Relaxed structures: P63/mmc Ti(0001) on Cmcm Y3Ge4(001)

12 cells of Ti(0001) on 4 of Y3Ge4(001), with [11-20] along [1-10]; the film is strained by −0.2% and −2.9% in the plane and +0.9% along its normal. The learned potential PET-MAD placed the film on the substrate, for up to three pairs of terminations. DFT then relaxed up to 6 Å on each side of the interface, with the rest of the substrate held and the rest of the film rigid, and the same atoms of each slab alone.

The interface (Ge32Ti60Y24), relaxed in r2SCAN+rVV10:
116
Lattice="-2.0332 5.3167 0 -14.2324 -5.3167 0 0 0 38.4" pbc="T T F"
Y -12.197 -3.504 7.482
Ge -14.235 -1.364 7.488
Ge -10.169 -1.364 7.488
Ge -6.103 -1.364 7.488
Y -10.164 1.813 7.482
Y -6.098 1.813 7.482
Y -2.031 1.813 7.482
Ge -4.069 3.953 7.488
Ge -14.23 -2.96 9.513
Ge -10.164 -2.96 9.513
Y -12.199 -0.568 9.542
Y -8.133 -0.568 9.542
Y -4.066 -0.568 9.542
Ge -8.131 2.357 9.513
Ge -4.064 2.357 9.513
Y -2.033 4.748 9.542
Ge -14.233 -1.295 11.571
Ge -10.167 -1.295 11.571
Ge -6.1 -1.295 11.571
Ge -4.067 4.021 11.571
Y -12.199 -3.54 11.719
Y -10.166 1.777 11.719
Y -6.099 1.777 11.719
Y -2.033 1.777 11.719
Ge -12.199 0 13.102
Ge -8.133 0 13.102
Ge -4.066 0 13.102
Ge 0 0 13.102
Y -14.232 -1.802 14.475
Y -10.166 -1.802 14.475
Y -6.1 -1.802 14.475
Y -4.066 3.515 14.475
Ge -12.199 -4.041 14.65
Ge -10.166 1.276 14.65
Ge -6.1 1.276 14.65
Ge -2.033 1.276 14.65
Ge -12.267 -2.424 16.588
Ge -8.137 -2.38 16.564
Y -12.186 0.444 16.62
Y -4.088 0.492 16.572
Ge -6.069 2.915 16.578
Ge -2.034 2.904 16.637
Y -14.19 -4.848 16.654
Y -8.133 0.534 16.761
Ge -2.013 1.252 18.524
Y -10.242 -2.109 18.596
Y -6.01 -1.754 18.593
Y -4.155 3.44 18.796
Y -14.169 -1.971 18.906
Ge -9.826 1.321 19.244
Ge -6.425 1.201 19.329
Ge -4.111 0.292 19.606
Ge -12.111 -4.067 19.714
Ge -11.901 -0.086 19.727
Ge -8.272 -0.589 19.829
Ge -2.142 5.266 19.752
Ti -2.169 1.382 21.281
Ti -8.742 -2.721 21.496
Ti -7.952 2.019 21.524
Ti -11.835 -2.099 21.635
Ti -5.031 1.69 21.704
Ti -4.015 -1.019 21.792
Ti -6.742 -0.518 21.823
Ti -9.918 -0.065 21.752
Ti -13.616 -4.17 21.939
Ti -14.689 -1.594 21.91
Ti -3.166 4.022 21.859
Ti -12.829 0.662 22.008
Ti -7.253 -2.205 23.91
Ti -10.149 -1.757 23.935
Ti -6.479 2.693 23.939
Ti -2.56 -0.255 23.966
Ti -8.276 0.493 23.983
Ti -0.873 1.964 24
Ti -3.599 2.328 23.976
Ti -12.094 -3.769 24.146
Ti -13.059 -1.21 24.051
Ti -15.924 -0.658 24.123
Ti -5.392 0.099 24.087
Ti -11.109 0.982 24.061
Ti -13.567 -4.415 26.377
Ti -8.823 -2.642 26.377
Ti -11.703 -2.199 26.377
Ti -14.584 -1.756 26.377
Ti -4.079 -0.87 26.377
Ti -6.959 -0.427 26.377
Ti -9.84 0.016 26.377
Ti -12.72 0.459 26.377
Ti -2.215 1.345 26.377
Ti -5.096 1.788 26.377
Ti -7.976 2.231 26.377
Ti -3.232 4.003 26.377
Ti -12.046 -3.86 28.758
Ti -14.927 -3.417 28.758
Ti -7.302 -2.088 28.758
Ti -10.183 -1.645 28.758
Ti -13.063 -1.202 28.758
Ti -15.943 -0.759 28.758
Ti -2.558 -0.316 28.758
Ti -5.439 0.127 28.758
Ti -8.319 0.571 28.758
Ti -11.199 1.014 28.758
Ti -3.575 2.343 28.758
Ti -6.455 2.786 28.758
Ti -13.597 -4.426 30.948
Ti -8.852 -2.654 30.948
Ti -11.733 -2.211 30.948
Ti -14.613 -1.768 30.948
Ti -4.108 -0.881 30.948
Ti -6.989 -0.438 30.948
Ti -9.869 0.005 30.948
Ti -12.749 0.448 30.948
Ti -2.244 1.334 30.948
Ti -5.125 1.777 30.948
Ti -8.005 2.22 30.948
Ti -3.261 3.992 30.948

The strained slab of P63/mmc Ti(0001) alone (Ti60), relaxed in r2SCAN+rVV10:
60
Lattice="-2.0332 5.3167 0 -14.2324 -5.3167 0 0 0 22.4" pbc="T T F"
Ti -13.579 -4.433 6.627
Ti -8.834 -2.661 6.627
Ti -11.715 -2.218 6.627
Ti -14.595 -1.775 6.627
Ti -4.09 -0.889 6.627
Ti -6.971 -0.446 6.627
Ti -9.851 -0.003 6.627
Ti -12.731 0.44 6.627
Ti -2.227 1.326 6.627
Ti -5.107 1.769 6.627
Ti -7.987 2.212 6.627
Ti -3.243 3.985 6.627
Ti -12.056 -3.88 8.805
Ti -14.936 -3.437 8.805
Ti -7.312 -2.108 8.805
Ti -10.192 -1.665 8.805
Ti -13.072 -1.222 8.805
Ti -15.953 -0.779 8.805
Ti -2.568 -0.336 8.805
Ti -5.448 0.107 8.805
Ti -8.328 0.551 8.805
Ti -11.209 0.994 8.805
Ti -3.584 2.323 8.805
Ti -6.465 2.766 8.805
Ti -13.572 -4.428 11.195
Ti -8.827 -2.656 11.195
Ti -11.708 -2.213 11.195
Ti -14.588 -1.77 11.195
Ti -4.083 -0.884 11.195
Ti -6.964 -0.441 11.195
Ti -9.844 0.003 11.195
Ti -12.724 0.446 11.195
Ti -2.22 1.332 11.195
Ti -5.1 1.775 11.195
Ti -7.98 2.218 11.195
Ti -3.236 3.99 11.195
Ti -12.051 -3.873 13.577
Ti -14.931 -3.43 13.577
Ti -7.307 -2.101 13.577
Ti -10.187 -1.658 13.577
Ti -13.067 -1.215 13.577
Ti -15.948 -0.772 13.577
Ti -2.562 -0.329 13.577
Ti -5.443 0.114 13.577
Ti -8.323 0.557 13.577
Ti -11.204 1 13.577
Ti -3.579 2.329 13.577
Ti -6.459 2.773 13.577
Ti -13.601 -4.439 15.766
Ti -8.857 -2.667 15.766
Ti -11.737 -2.224 15.766
Ti -14.617 -1.781 15.766
Ti -4.113 -0.895 15.766
Ti -6.993 -0.452 15.766
Ti -9.873 -0.009 15.766
Ti -12.754 0.434 15.766
Ti -2.249 1.321 15.766
Ti -5.129 1.764 15.766
Ti -8.009 2.207 15.766
Ti -3.265 3.979 15.766

The interface (Ge32Ti60Y24), relaxed in r2SCAN+rVV10:
116
Lattice="-2.0332 5.3167 0 -14.2324 -5.3167 0 0 0 38.4" pbc="T T F"
Ge -12.198 -0.581 7.12
Ge -8.132 -0.581 7.12
Ge -4.065 -0.581 7.12
Ge -2.032 4.736 7.12
Y -12.199 -3.563 8.221
Y -10.166 1.754 8.221
Y -6.099 1.754 8.221
Y -2.033 1.754 8.221
Ge -14.237 -1.264 8.459
Ge -10.171 -1.264 8.459
Ge -6.104 -1.264 8.459
Ge -4.071 4.052 8.459
Ge -14.229 -2.95 10.381
Ge -10.163 -2.95 10.381
Ge -8.13 2.366 10.381
Ge -4.063 2.366 10.381
Y -12.2 -0.5 10.479
Y -8.134 -0.5 10.479
Y -4.068 -0.5 10.479
Y -2.034 4.817 10.479
Ge -14.232 -1.276 12.433
Ge -10.166 -1.276 12.433
Ge -6.1 -1.276 12.433
Ge -4.066 4.041 12.433
Y -12.199 -3.515 12.607
Y -10.166 1.802 12.607
Y -6.1 1.802 12.607
Y -2.033 1.802 12.607
Ge -12.199 0 13.98
Ge -8.133 0 13.98
Ge -4.066 0 13.98
Ge 0 0 13.98
Y -14.226 -1.839 15.332
Y -10.161 -1.81 15.36
Y -6.107 -1.823 15.357
Y -4.067 3.482 15.352
Ge -12.189 -4.08 15.504
Ge -6.12 1.239 15.527
Ge -2.034 1.217 15.528
Ge -10.169 1.246 15.551
Ge -12.193 -2.398 17.435
Y -14.184 -4.885 17.517
Ge -8.142 -2.439 17.55
Ge -2.008 2.839 17.506
Ge -6.106 2.912 17.458
Y -12.242 0.506 17.58
Y -8.126 0.482 17.596
Y -4.104 0.49 17.563
Y -14.159 -2.058 19.511
Y -6.035 -1.949 19.544
Y -10.255 -1.85 19.532
Y -4.076 3.379 19.509
Ge -1.994 1.046 19.678
Ge -10.232 1.19 19.763
Ge -12.165 -4.449 19.883
Ge -6.124 0.948 19.907
Ti -0.129 0.207 21.359
Ti -3.88 0.91 21.42
Ti -8.409 0.493 21.517
Ti -12.098 1.19 21.659
Ti -7.995 -2.315 22.029
Ti -12.68 -3.202 22.136
Ti -6.32 2.353 22.133
Ti -1.633 2.528 22.101
Ti -13.862 -0.765 22.26
Ti -4.262 4.108 22.331
Ti -10.693 -1.17 22.363
Ti -5.871 -0.504 22.367
Ti -15.374 0.145 24.179
Ti -4.655 1.215 24.158
Ti -11.178 -3.133 24.333
Ti -1.857 0.642 24.349
Ti -7.491 1.288 24.288
Ti -10.443 1.566 24.303
Ti -14.199 -2.545 24.426
Ti -9.162 -0.936 24.38
Ti -12.302 -0.431 24.441
Ti -2.828 3.3 24.448
Ti -5.803 3.801 24.434
Ti -6.527 -1.51 24.603
Ti -12.774 -3.614 26.709
Ti -8.03 -1.841 26.709
Ti -10.911 -1.398 26.709
Ti -13.791 -0.955 26.709
Ti -3.286 -0.069 26.709
Ti -6.166 0.374 26.709
Ti -9.047 0.817 26.709
Ti -11.927 1.26 26.709
Ti -1.422 2.146 26.709
Ti -4.303 2.589 26.709
Ti -7.183 3.032 26.709
Ti -2.439 4.805 26.709
Ti -11.254 -3.059 29.091
Ti -14.134 -2.616 29.091
Ti -6.509 -1.287 29.091
Ti -9.39 -0.843 29.091
Ti -12.27 -0.401 29.091
Ti -15.15 0.043 29.091
Ti -1.765 0.486 29.091
Ti -4.646 0.929 29.091
Ti -7.526 1.372 29.091
Ti -10.406 1.815 29.091
Ti -2.782 3.144 29.091
Ti -5.662 3.587 29.091
Ti -12.804 -3.625 31.28
Ti -8.059 -1.852 31.28
Ti -10.94 -1.409 31.28
Ti -13.82 -0.966 31.28
Ti -3.315 -0.08 31.28
Ti -6.196 0.363 31.28
Ti -9.076 0.806 31.28
Ti -11.956 1.249 31.28
Ti -1.452 2.135 31.28
Ti -4.332 2.578 31.28
Ti -7.212 3.021 31.28
Ti -2.468 4.793 31.28

The interface (Ge32Ti60Y24), relaxed in r2SCAN+rVV10:
116
Lattice="-2.0332 5.3167 0 -14.2324 -5.3167 0 0 0 38.4" pbc="T T F"
Ge -14.231 -2.832 7.22
Ge -10.165 -2.832 7.22
Ge -8.132 2.484 7.22
Ge -4.065 2.484 7.22
Y -12.199 -0.603 7.287
Y -8.133 -0.603 7.287
Y -4.066 -0.603 7.287
Y -2.033 4.714 7.287
Ge -14.234 -1.331 9.274
Ge -10.168 -1.331 9.274
Ge -6.101 -1.331 9.274
Ge -4.068 3.986 9.274
Y -12.199 -3.574 9.442
Y -10.166 1.742 9.442
Y -6.099 1.742 9.442
Y -2.033 1.742 9.442
Ge -12.199 -0.043 10.794
Ge -8.133 -0.043 10.794
Ge -4.066 -0.043 10.794
Ge -2.033 5.273 10.794
Y -14.232 -1.802 12.206
Y -10.166 -1.802 12.206
Y -6.1 -1.802 12.206
Y -4.066 3.515 12.206
Ge -12.199 -4.041 12.38
Ge -10.166 1.276 12.38
Ge -6.1 1.276 12.38
Ge -2.033 1.276 12.38
Y -14.232 -4.832 14.384
Ge -12.199 -2.416 14.384
Ge -8.133 -2.416 14.384
Y -12.199 0.485 14.384
Y -8.133 0.484 14.384
Y -4.066 0.484 14.384
Ge -6.1 2.901 14.384
Ge -2.033 2.901 14.384
Ge -6.024 1.255 16.331
Ge -12.065 -4.048 16.385
Ge -10.268 1.334 16.373
Ge -2.101 1.298 16.373
Y -14.247 -1.797 16.643
Y -6.079 -1.801 16.703
Y -10.205 -1.712 16.681
Y -4.034 3.525 16.665
Ge -8.157 0.325 17.424
Ge -14.197 -4.976 17.466
Ge -12.291 -0.432 18.515
Ge -3.95 -0.795 18.663
Y -12.349 -3.493 19.291
Y -6.135 1.262 19.272
Y -10.187 1.62 19.268
Y -1.926 1.366 19.352
Ge -4.006 3.352 19.709
Ge -10.182 -1.498 19.843
Ge -14.467 -1.225 19.767
Ge -5.969 -1.789 19.877
Ti -12.207 -0.174 21.356
Ti -3.738 -1.087 21.504
Ti -2.59 3.638 21.848
Ti -9.344 -0.208 21.967
Ti -14.943 0.373 22.021
Ti -4.524 1.619 21.974
Ti -8.327 -2.911 22.13
Ti -11.083 -2.782 22.059
Ti -14.047 -2.358 22.052
Ti -6.532 -0.565 22.092
Ti -7.543 2.013 22.056
Ti -1.698 0.943 22.256
Ti -12.514 -1.527 24.152
Ti -4.836 -0.186 24.169
Ti -10.775 0.674 24.171
Ti -5.928 2.465 24.227
Ti -4.099 4.526 24.192
Ti -11.489 -4.288 24.259
Ti -14.293 -3.851 24.338
Ti -6.794 -2.373 24.309
Ti -9.638 -1.921 24.287
Ti -15.445 -1.2 24.255
Ti -7.858 0.316 24.294
Ti -3.042 2.009 24.323
Ti -13.045 -4.766 26.609
Ti -8.301 -2.993 26.609
Ti -11.181 -2.55 26.609
Ti -14.062 -2.107 26.609
Ti -3.557 -1.221 26.609
Ti -6.437 -0.778 26.609
Ti -9.318 -0.335 26.609
Ti -12.198 0.108 26.609
Ti -1.693 0.994 26.609
Ti -4.574 1.437 26.609
Ti -7.454 1.88 26.609
Ti -2.71 3.653 26.609
Ti -11.525 -4.211 28.991
Ti -14.405 -3.768 28.991
Ti -6.78 -2.439 28.991
Ti -9.661 -1.995 28.991
Ti -12.541 -1.553 28.991
Ti -15.421 -1.109 28.991
Ti -2.036 -0.666 28.991
Ti -4.917 -0.223 28.991
Ti -7.797 0.22 28.991
Ti -10.677 0.663 28.991
Ti -3.053 1.992 28.991
Ti -5.933 2.435 28.991
Ti -13.075 -4.777 31.18
Ti -8.331 -3.004 31.18
Ti -11.211 -2.561 31.18
Ti -14.091 -2.118 31.18
Ti -3.586 -1.232 31.18
Ti -6.467 -0.789 31.18
Ti -9.347 -0.346 31.18
Ti -12.227 0.097 31.18
Ti -1.723 0.983 31.18
Ti -4.603 1.426 31.18
Ti -7.483 1.869 31.18
Ti -2.739 3.641 31.18
